Relaxed structures from a DFT study of an ordered monolayer of the alcohol C12H26O (R-OH → RO* + ½ H2, R = dodecyl) on bare W(110)

They can include metastable forms, forms that only their symmetry keeps from distorting, and reference structures, such as a clean host or a free molecule. Many lattices were held, and may come from another functional. Learned potentials proposed many of the starting structures, and made any amorphous part.

A slab (12 C, 25 H, 1 O and 12 W atoms), relaxed in rev-vdW-DF2 with the first 6 atoms held:
50
Lattice="0.9126 5.1624 0 -3.6504 2.5812 0 0 0 42" pbc="T T F"
W -1.825 1.291 1
W -2.738 3.872 1
W 0 3.872 1
W 0 0 3.235
W -0.913 2.581 3.235
W -1.825 5.162 3.235
W -1.815 1.284 5.491
W -2.726 3.862 5.487
W 0.013 3.866 5.484
W -0.869 2.551 7.689
W -1.78 5.127 7.69
W -2.729 7.733 7.663
O -2.39 1.714 9.134
C -2.341 1.766 10.581
H -2.655 5.183 10.732
H -1.374 1.311 10.87
H -2.325 2.835 10.872
H 0.112 4.111 10.984
C -2.585 6.178 11.216
C -2.396 6.015 12.725
H 0.052 1.643 12.851
H -1.422 5.523 12.918
H -0.83 3.124 13.241
H -2.333 7.008 13.214
C 0.143 2.612 13.38
C 0.382 2.352 14.867
H -2.291 4.426 14.994
H 0.092 5.718 14.971
H -1.685 2.026 15.429
H 0.475 3.317 15.402
C -0.71 1.509 15.526
C -0.436 1.206 16.999
H -3.113 3.267 17.09
H -0.735 4.577 17.103
H -0.319 2.158 17.554
H -1.585 6.048 17.58
C -0.612 5.525 17.663
C -0.325 5.213 19.131
H -1.539 3.423 19.244
H 0.647 4.686 19.21
H -1.108 0.999 19.689
H -2.384 4.897 19.721
C -1.412 4.373 19.802
H -0.154 3.533 21.345
C -1.124 4.059 21.271
H -2.36 2.264 21.394
H -0.995 5.006 21.828
C -2.219 3.22 21.927
H -3.188 3.747 21.912
H -1.98 2.986 22.977

A slab (12 C, 25 H, 1 O and 12 W atoms), relaxed in rev-vdW-DF2 with the first 6 atoms held:
50
Lattice="0.9126 5.1624 0 -3.6504 2.5812 0 0 0 42" pbc="T T F"
W -1.825 1.291 1
W -2.738 3.872 1
W 0 3.872 1
W 0 0 3.235
W -0.913 2.581 3.235
W -1.825 5.162 3.235
W -1.819 1.289 5.497
W -2.737 3.871 5.501
W 0.006 3.872 5.472
W -1.814 5.151 7.597
W -3.645 2.601 7.719
W -0.894 2.553 7.717
O -2.305 2.528 9.393
H -1.262 5.657 9.899
C -1.322 6.668 10.398
H 0.218 3.997 10.77
H -1.272 1.625 10.933
C -2.498 6.687 11.355
H -2.327 4.587 11.826
H -3.456 2.502 11.871
C -2.371 5.551 12.372
H -0.818 2.777 12.889
H -1.402 5.642 12.903
C 0.152 2.922 13.403
H -3.192 3.426 13.936
H 0.076 3.901 13.915
C -3.299 4.403 14.447
H -1.735 1.54 14.96
H -2.336 4.571 14.97
C -0.774 1.73 15.478
H -0.893 2.71 15.981
H 0.5 4.829 16.026
C -0.538 0.645 16.53
H -3.226 3.42 17.043
H -1.704 5.509 17.06
C -0.74 5.702 17.57
H -1.775 1.517 18.076
H -0.383 3.637 18.104
C -0.49 4.614 18.614
H 0.483 4.799 19.109
H -2.565 4.354 19.18
C -1.587 4.512 19.675
H -1.259 2.432 20.152
H -1.675 5.479 20.208
C -1.346 3.394 20.69
H -0.368 3.552 21.181
H -3.429 3.121 21.291
C -2.441 3.291 21.752
H -2.509 4.218 22.345
H -2.249 2.46 22.45

A slab (12 C, 25 H, 1 O and 12 W atoms), relaxed in rev-vdW-DF2 with the first 6 atoms held:
50
Lattice="0.9126 5.1624 0 -3.6504 2.5812 0 0 0 42" pbc="T T F"
W -1.825 1.291 1
W -2.738 3.872 1
W 0 3.872 1
W 0 0 3.235
W -0.913 2.581 3.235
W -1.825 5.162 3.235
W -2.742 3.862 5.485
W 0.001 3.874 5.469
W -0.914 6.451 5.509
W -0.906 2.627 7.609
W -1.842 5.178 7.609
W 0.003 0.021 7.929
O -0.186 0.22 9.831
H -0.485 2.28 10.058
C -0.349 1.35 10.677
H -1.902 4.302 10.972
H -1.285 1.216 11.255
C -2.8 4.113 11.594
H -2.623 3.159 12.126
H 0.558 3.625 12.066
C -3.013 5.242 12.605
H -0.336 2.512 13.114
H -0.933 5.488 13.178
C -1.913 5.323 13.665
H -1.828 4.344 14.177
H -2.265 7.393 14.2
C -2.155 6.415 14.709
H 0.525 3.649 15.211
H -0.993 1.544 15.256
C -1.048 6.512 15.76
H -2.336 3.409 16.315
H -0.931 5.531 16.26
C -2.21 2.428 16.815
H -2.261 7.39 17.324
H -0.134 2.732 17.353
C -1.099 2.532 17.86
H -0.975 1.553 18.362
H -1.458 4.595 18.406
C -1.353 3.615 18.91
H -2.328 3.427 19.401
H -2.93 6.451 19.48
C -0.258 3.71 19.974
H -0.171 2.741 20.503
H -0.578 5.79 20.462
C -0.499 4.823 20.994
H -1.48 4.666 21.479
H -2.981 2.501 21.601
C 0.593 4.915 22.06
H 0.657 3.984 22.647
H -0.509 0.579 22.763

A slab (24 C, 50 H, 2 O and 28 W atoms), relaxed in rev-vdW-DF2 with the first 14 atoms held:
104
Lattice="0 7.7436 0 -6.3882 2.5812 0 0 0 42" pbc="T T F"
W -1.825 1.291 1
W -5.476 3.872 1
W -2.738 3.872 1
W 0 3.872 1
W -3.65 6.453 1
W -0.913 6.453 1
W -4.563 9.034 1
W 0 0 3.235
W -3.65 2.581 3.235
W -0.913 2.581 3.235
W -4.563 5.162 3.235
W -1.825 5.162 3.235
W -5.476 7.744 3.235
W -2.738 7.744 3.235
W -1.815 1.294 5.501
W -5.482 3.865 5.484
W -2.737 3.873 5.477
W -6.383 6.461 5.488
W -3.66 6.452 5.502
W -0.92 6.459 5.497
W -4.556 9.027 5.493
W -3.706 2.663 7.642
W -0.956 2.566 7.695
W -1.766 5.082 7.652
W -4.523 5.175 7.686
W -5.517 7.793 7.699
W -2.74 7.754 7.741
W -6.343 10.278 7.69
O -4.272 6.821 9.149
O -1.195 0.927 9.156
H -5.405 3.094 10.488
H -2.238 6.034 10.453
C -1.051 1.127 10.599
C -4.247 6.755 10.6
H -0.883 2.21 10.758
H -3.424 4.771 10.779
H -5.25 6.424 10.931
H -0.121 6.974 10.994
H -4.08 7.787 10.963
H -2.017 0.86 11.065
C -6.285 2.886 11.129
C -3.146 5.807 11.051
H -0.797 5.151 12.229
H -3.891 2.511 12.328
C -2.802 5.899 12.538
C -5.927 3.177 12.585
H -1.95 3.916 12.742
H -5.682 4.251 12.704
H -2.526 6.942 12.792
C -1.646 4.967 12.917
H -4.998 8.999 12.899
C -4.736 2.325 13.023
H -0.403 0.4 13.25
H -3.689 5.659 13.156
H -5.543 7.007 14.024
H -2.255 1.852 14.14
C -1.172 5.134 14.361
C -4.273 2.561 14.457
H -0.89 6.192 14.531
H -0.273 3.174 14.583
H -3.992 3.624 14.589
C -6.378 6.817 14.728
H -3.38 8.351 14.7
C -3.094 1.668 14.841
H -2.013 4.931 15.053
H -5.115 2.378 15.153
H -3.86 6.329 15.851
H -0.587 1.172 15.951
C -5.888 7.021 16.163
C -2.609 1.87 16.275
H -5.61 8.084 16.305
H -2.326 2.931 16.423
H -4.976 5.071 16.4
C -4.702 6.134 16.545
H -1.709 7.657 16.487
C -1.428 0.974 16.645
H -0.336 4.251 16.863
H -3.447 1.68 16.973
H -2.19 5.684 17.702
H -5.304 3.086 17.79
C -4.231 6.346 17.985
C -0.955 1.163 18.086
H -3.967 7.411 18.13
H -0.685 2.224 18.246
H -3.297 4.406 18.22
H -0.026 6.96 18.272
C -3.041 5.472 18.38
C -6.156 2.858 18.461
H -5.073 6.147 18.676
H -1.796 0.957 18.775
H -3.646 2.387 19.622
H -0.526 5.035 19.553
C -2.594 5.674 19.828
C -5.711 3.022 19.914
H -2.356 6.742 19.989
H -1.616 3.742 20.106
H -5.473 4.085 20.102
H -4.737 8.826 20.145
C -1.387 4.816 20.207
C -4.506 2.153 20.272
H -3.438 5.447 20.504
H -0.169 0.197 20.583
H -1.071 4.994 21.246
H -4.188 2.306 21.314

A slab (24 C, 50 H, 2 O and 28 W atoms), relaxed in rev-vdW-DF2 with the first 14 atoms held:
104
Lattice="-9.1259 2.5812 0 -0.9126 -5.1624 0 0 0 42" pbc="T T F"
W -2.738 -3.872 1
W -9.126 -1.291 1
W -6.388 -1.291 1
W -3.65 -1.291 1
W -0.913 -1.291 1
W -7.301 1.291 1
W -4.563 1.291 1
W -7.301 -2.581 3.235
W -4.563 -2.581 3.235
W -1.825 -2.581 3.235
W -8.213 0 3.235
W -5.476 0 3.235
W -2.738 0 3.235
W 0 0 3.235
W -2.738 -3.872 5.469
W -9.132 -1.275 5.486
W -6.384 -1.295 5.485
W -3.646 -1.302 5.506
W -0.917 -1.28 5.507
W -7.306 1.296 5.487
W -4.553 1.276 5.486
W -7.302 -2.586 7.644
W -1.812 -2.665 7.702
W -4.505 -2.541 7.704
W -8.142 -0.075 7.691
W -0.047 -0.04 7.696
W -5.546 0.057 7.67
W -2.755 0.096 7.713
O -4.267 -0.815 9.121
O -9.419 0.851 9.107
H -6.07 -2.021 10.409
H -1.73 -3.256 10.535
C -0.35 -1.627 10.559
C -4.44 -0.654 10.566
H -4.936 0.321 10.717
H -1.01 -0.764 10.769
H -8.452 1.195 10.902
H -3.426 -0.609 11.005
C -5.261 -1.796 11.133
C -0.906 -2.893 11.187
H -4.635 -2.707 11.198
H -9.266 -1.111 11.183
H -7.379 -3.022 12.272
H -2.893 -4.256 12.4
H -6.572 -0.603 12.364
C -5.893 -1.47 12.486
C -1.461 -2.656 12.593
H -2.179 -1.814 12.559
C -6.676 -2.657 13.049
C -2.173 -3.886 13.158
H -5.978 -3.496 13.244
H -5.121 -1.157 13.217
H -1.443 -4.706 13.312
H -0.656 -2.339 13.285
H -8.183 -1.526 14.113
H -7.941 1.192 14.117
H -3.421 -0.069 14.216
H -3.654 -2.792 14.287
C -7.455 -2.334 14.322
C -2.927 -3.609 14.458
C -7.277 1.617 14.896
C -2.749 0.33 15.002
H -6.766 -1.927 15.088
H -6.543 0.821 15.132
H -2.224 -3.23 15.226
H -2.021 -0.478 15.213
H -9.761 -2.446 15.901
H -5.215 -3.74 16.039
H -4.958 -1.016 16.035
H -9.459 0.264 15.961
C -8.1 1.937 16.143
C -3.566 0.624 16.26
C -8.806 0.717 16.733
C -4.291 -0.599 16.816
H -8.353 -2.778 16.913
H -3.812 -4.121 17.041
H -3.554 -1.396 17.037
H -8.056 -0.059 16.982
H -1.265 -0.77 17.724
H -1.872 -3.217 17.812
H -5.847 0.496 17.848
H -6.509 -1.933 17.878
C -0.511 -1.542 17.974
C -5.107 -0.297 18.072
C -1.21 -2.76 18.575
C -5.823 -1.519 18.644
H -8.984 1.499 18.742
H -5.083 -2.317 18.846
H -9.582 -0.952 18.818
H -4.44 0.13 18.846
H -2.789 -1.678 19.579
H -3.371 -4.152 19.699
H -8.007 -2.888 19.749
H -7.352 -0.428 19.716
C -2.026 -2.439 19.827
C -6.609 -1.222 19.921
C -2.7 -3.67 20.429
C -7.311 -2.455 20.488
H -1.366 -1.971 20.58
H -1.953 -4.422 20.732
H -5.921 -0.805 20.68
H -6.584 -3.24 20.751
H -3.298 -3.415 21.318
H -7.89 -2.215 21.394

A slab (24 C, 50 H, 2 O and 28 W atoms), relaxed in rev-vdW-DF2 with the first 14 atoms held:
104
Lattice="-9.1259 2.5812 0 -0.9126 -5.1624 0 0 0 42" pbc="T T F"
W -2.738 -3.872 1
W -9.126 -1.291 1
W -6.388 -1.291 1
W -3.65 -1.291 1
W -0.913 -1.291 1
W -7.301 1.291 1
W -4.563 1.291 1
W -7.301 -2.581 3.235
W -4.563 -2.581 3.235
W -1.825 -2.581 3.235
W -8.213 0 3.235
W -5.476 0 3.235
W -2.738 0 3.235
W 0 0 3.235
W -2.751 -3.859 5.481
W -9.129 -1.283 5.496
W -6.382 -1.302 5.489
W -3.64 -1.295 5.488
W -0.907 -1.295 5.495
W -7.284 1.274 5.486
W -4.561 1.286 5.501
W -2.678 -0.044 7.64
W -9.118 2.571 7.596
W -4.515 -2.565 7.718
W -7.345 -2.543 7.652
W -8.194 -0.048 7.729
W -5.461 0.005 7.69
W -1.848 -2.589 7.755
O -6.03 -3.466 9.088
O -9.546 0.003 9.389
H -0.447 -0.593 10.064
C -6.135 -3.553 10.545
H -7.829 -2.253 10.493
H -2.613 -1.796 10.513
C -0.488 -1.636 10.475
H -5.753 0.663 10.758
H -5.105 -3.623 10.938
H -6.329 -1.448 10.984
C -6.912 -2.379 11.106
H -8.721 0.793 11.111
C -1.781 -1.818 11.249
H -1.794 -2.824 11.707
H -1.998 0.252 11.829
H -9.19 -1.572 12.332
H -4.174 -0.903 12.273
C -2.019 -0.746 12.31
C -7.308 -2.589 12.569
H -6.832 1.561 12.685
C -8.335 -1.559 13.036
C -3.358 -0.943 13.023
H -7.9 -0.542 12.967
H -1.199 -0.752 13.055
H -6.415 -2.562 13.222
H -3.392 -1.963 13.454
H -4.522 -4.065 13.708
H -5.789 -0.092 14.101
C -3.631 0.073 14.131
H -1.638 -3.43 14.151
C -8.845 -1.798 14.455
H -8.336 2.333 14.525
C -4.966 -0.159 14.839
H -9.529 0.224 14.824
C -0.804 -3.39 14.878
H -2.81 0.031 14.874
H -8.001 -1.752 15.169
H -4.992 -1.194 15.232
H -6.113 -3.308 15.602
H -7.391 0.664 15.947
H -3.27 -2.707 15.983
C -5.232 0.815 15.986
H -1.746 -4.683 16.331
C -1.345 -3.65 16.282
C -2.434 -2.668 16.709
H -2.036 -1.634 16.659
C -6.57 0.575 16.685
H -4.412 0.738 16.727
H -9.637 -1.033 17.01
H -6.603 -0.469 17.056
H -7.708 -2.589 17.485
H -4.901 -1.998 17.844
H -8.99 1.391 17.814
C -6.83 1.528 17.851
C -2.969 -2.934 18.116
H -3.372 -3.966 18.163
H -3.658 -0.916 18.487
C -8.168 1.282 18.548
C -4.052 -1.95 18.554
H -6.01 1.434 18.588
H -2.13 -2.904 18.838
H -8.209 0.232 18.899
H -9.305 -1.9 19.382
H -6.514 -1.265 19.711
H -1.472 -0.525 19.726
C -8.422 2.214 19.733
H -4.949 -3.237 20.039
C -4.562 -2.202 19.973
C -5.651 -1.217 20.396
C -0.629 -0.639 20.428
H -5.272 -0.181 20.38
H -7.595 2.111 20.46
H -3.713 -2.15 20.679
H -0.663 -1.666 20.828
H -0.801 0.053 21.268
H -6.019 -1.423 21.413

A slab (12 C, 25 H, 1 O and 16 W atoms), relaxed in rev-vdW-DF2 with the first 8 atoms held:
54
Lattice="5.4756 0 0 -1.8252 5.1624 0 0 0 42" pbc="T T F"
W 0.913 1.291 1
W 3.65 1.291 1
W 0 3.872 1
W 2.738 3.872 1
W 0 0 3.235
W 2.738 0 3.235
W -0.913 2.581 3.235
W 1.825 2.581 3.235
W 0.924 1.281 5.464
W 3.653 1.28 5.503
W 0.006 3.873 5.506
W 2.744 3.87 5.5
W -0.838 2.524 7.633
W 2.664 0.049 7.697
W 1.866 2.55 7.705
W -1.779 5.135 7.738
O 2.13 4.277 9.099
C 1.959 4.053 10.532
H 0.974 3.562 10.629
H 0.355 0.922 10.85
H 3.314 0.962 10.798
H 2.753 3.34 10.823
C 3.85 0.165 11.352
C -0.22 0.62 11.749
H -1.5 4.922 12.189
H -0.682 2.667 12.288
H 1.438 5.146 12.273
H 1.811 2.378 12.614
C -0.263 1.759 12.769
C 1.086 2.097 13.4
H 4.499 1.494 13.575
H 1.503 1.187 13.876
H 0.49 4.091 13.991
H 3.002 3.98 14.174
C 0.994 3.212 14.441
C 2.349 3.642 15.003
H 0.336 2.886 15.27
H 2.857 2.763 15.447
H 3.586 0.475 15.597
H 0.617 0.318 15.83
C 2.243 4.749 16.052
C 3.593 5.154 16.645
H 1.567 4.422 16.864
H -1.402 4.263 17.095
H -0.673 1.973 17.26
H 1.841 1.869 17.391
C -0.154 1.096 17.696
C 1.208 1.536 18.235
H 4.684 0.755 18.535
H 1.726 0.662 18.673
H 0.604 3.535 18.865
C 1.112 2.648 19.279
H 2.107 2.966 19.628
H 0.535 2.319 20.159

A slab (12 C, 25 H, 1 O and 16 W atoms), relaxed in rev-vdW-DF2 with the first 8 atoms held:
54
Lattice="-5.4756 0 0 -0.9126 -5.1624 0 0 0 42" pbc="T T F"
W -5.476 -3.872 1
W -2.738 -3.872 1
W -3.65 -1.291 1
W -0.913 -1.291 1
W -4.563 -2.581 3.235
W -1.825 -2.581 3.235
W -2.738 0 3.235
W 0 0 3.235
W -5.48 -3.872 5.499
W -2.741 -3.87 5.496
W -3.661 -1.291 5.475
W -0.923 -1.272 5.487
W -1.872 -2.576 7.684
W -4.63 -2.516 7.653
W -5.421 -0.017 7.695
W -2.788 -0.012 7.705
O -2.206 -4.286 9.1
H -4.158 -3.253 10.232
C -2.317 -4.269 10.555
H -2.868 -2.2 10.838
H -1.732 -0.118 10.857
H -1.304 -4.082 10.957
C -3.318 -3.203 10.964
H -5.636 -2.185 11.803
H -4.419 -4.343 12.431
C -3.913 -3.36 12.361
C -4.922 -2.246 12.649
H -4.395 -1.271 12.659
H -3.121 -3.367 13.135
H -1.926 -1.236 13.342
H -0.75 -3.394 13.936
C -5.696 -2.421 13.954
C -1.233 -1.301 14.204
H -0.701 -0.33 14.236
H -4.992 -2.478 14.805
H -3.734 -0.278 14.897
H -2.572 -2.45 15.454
C -2.034 -1.482 15.492
H -3.412 -4.553 15.795
C -3.038 -0.358 15.754
H -1.338 -1.56 16.349
H -0.975 -4.5 16.464
H -4.378 -1.514 16.997
C -3.837 -0.548 17.044
C -5.75 -4.588 17.317
H -5.213 -3.621 17.368
H -3.141 -0.634 17.9
H -2.779 -3.554 18.045
C -1.069 -4.789 18.608
H -0.691 -0.593 18.554
C -2.067 -3.665 18.88
H -1.549 -2.699 19.001
H -5.841 -4.878 19.457
H -2.649 -3.848 19.796

A slab (12 C, 25 H, 1 O and 16 W atoms), relaxed in rev-vdW-DF2 with the first 8 atoms held:
54
Lattice="-5.4756 0 0 -0.9126 -5.1624 0 0 0 42" pbc="T T F"
W -5.476 -3.872 1
W -2.738 -3.872 1
W -3.65 -1.291 1
W -0.913 -1.291 1
W -4.563 -2.581 3.235
W -1.825 -2.581 3.235
W -2.738 0 3.235
W 0 0 3.235
W -5.466 -3.887 5.487
W -2.734 -3.884 5.503
W -3.67 -1.277 5.48
W -0.928 -1.278 5.504
W -4.571 -2.562 7.63
W -1.827 -2.564 7.578
W -3.71 -5.124 7.762
W -5.458 -0.041 7.752
O -2.292 -5.064 9.383
H -1.843 -3.104 9.99
H -4.3 -3.533 10.22
C -2.242 -4.064 10.421
C -3.598 -3.799 11.043
H -1.496 -4.402 11.167
H -3.995 -4.729 11.492
H -5.527 -1.87 11.64
H -3.043 -1.795 11.616
C -3.562 -2.665 12.065
C -4.96 -2.239 12.519
H -5.513 -3.127 12.888
H -2.957 -2.965 12.943
H -1.443 -0.365 13.222
H -4.397 -0.279 13.246
C -4.944 -1.171 13.611
C -0.862 -0.752 14.082
H -1.412 -1.646 14.436
H -4.361 -1.542 14.477
H -3.729 -4.058 14.846
H -1.206 -3.968 14.843
C -1.748 -4.868 15.196
C -3.137 -4.461 15.692
H -2.77 -0.199 16.035
H -0.242 -0.094 16.046
H -5.06 -2.589 16.462
H -2.53 -2.54 16.48
C -3.095 -3.43 16.821
C -4.476 -2.995 17.312
H -5.038 -3.881 17.665
H -2.518 -3.843 17.671
H -3.865 -1.066 18.074
H -0.935 -1.116 18.097
C -4.422 -1.954 18.431
C -0.331 -1.533 18.921
H -3.834 -2.358 19.276
H -0.886 -2.394 19.327
H -0.27 -0.769 19.712
